Relaxed surfaces of Fr4SrCdTe4 (I222)

Miller indices refer to the conventional cell with roughly a = 8.3 Å, b = 15.7 Å, c = 7.7 Å. A slab's termination, or an adsorbate's site, needn't be the most stable one. Unless it was free, the lattice is the bulk crystal's, which may come from another functional.

A (010) slab (2 Cd, 8 Fr, 2 Sr and 8 Te atoms), relaxed in r2SCAN+rVV10:
20
Lattice="7.6554 0 0 0 8.2472 0 0 0 29.1205" pbc="T T F"
Fr 1.899 1.444 8.374
Fr 5.756 6.803 8.374
Te 5.916 2.467 8.984
Te 1.739 5.78 8.984
Cd 0 4.124 10.627
Sr 3.828 4.124 10.664
Te 1.708 2.473 12.298
Te 5.948 5.775 12.298
Fr 5.716 1.36 12.944
Fr 1.939 6.887 12.944
Fr 1.889 2.764 16.177
Fr 5.767 5.483 16.177
Te 5.536 1.651 16.823
Te 2.12 6.596 16.823
Sr 0 0 18.456
Cd 3.828 0 18.493
Te 2.089 1.656 20.136
Te 5.567 6.591 20.136
Fr 5.727 2.68 20.746
Fr 1.929 5.568 20.746

A (110) slab (2 Cd, 8 Fr, 2 Sr and 8 Te atoms), relaxed in r2SCAN+rVV10:
20
Lattice="7.6554 0 0 3.8277 8.8581 0 0 0 31.0261" pbc="T T F"
Fr 5.707 0.856 8.603
Te 2.071 0.755 9.683
Fr 5.739 5.632 10.521
Te 9.386 6.723 11.112
Cd 3.795 0.028 11.887
Sr 0.025 0.036 11.958
Te 5.545 2.295 12.487
Fr 1.9 3.404 13.096
Te 5.972 8.123 14.146
Fr 9.605 8.148 15.384
Fr 5.777 4.549 15.643
Te 2.144 4.574 16.88
Fr 1.9 0.435 17.93
Te 5.545 1.544 18.54
Cd 3.795 3.811 19.139
Sr 7.681 3.803 19.068
Te 5.558 5.974 19.915
Fr 9.567 7.065 20.505
Te 2.071 3.084 21.343
Fr 5.707 2.983 22.423

A (211) slab (3 Cd, 12 Fr, 3 Sr and 12 Te atoms), relaxed in r2SCAN+rVV10 with the first 10 atoms held:
30
Lattice="9.6497 0 0 -0.0523 14.5026 0 0 0 25.8151" pbc="T T F"
Te 4.256 3.964 11.887
Cd 1.518 3.036 12.115
Fr 9.524 10.976 12.358
Fr 6.831 7.136 12.904
Te 1.501 0.309 13.097
Fr 7.36 1.945 13.077
Te 3.211 9.113 13.083
Fr 4.642 12.663 13.655
Te 0.143 4.832 13.928
Sr 3.037 6.072 13.883
Te 1.271 12.255 8.576
Fr 6.683 4.999 8.895
Cd 8.408 11.229 9.009
Te 7.806 8.578 9.419
Fr 3.727 0.86 9.502
Fr 4.368 10.243 9.544
Te 0.247 3.142 9.57
Sr 9.563 0.064 10.199
Fr 1.424 6.708 10.204
Te 6.696 13.131 10.356
Te 7.264 10.156 15.542
Cd 4.555 9.082 15.732
Fr 3.244 2.515 15.757
Fr 0.113 13.209 16.229
Te 6.433 0.571 16.616
Te 4.523 6.35 16.623
Fr 0.753 8.08 16.564
Fr 7.563 4.156 17.106
Te 3.001 10.97 17.243
Sr 5.819 12.136 17.547
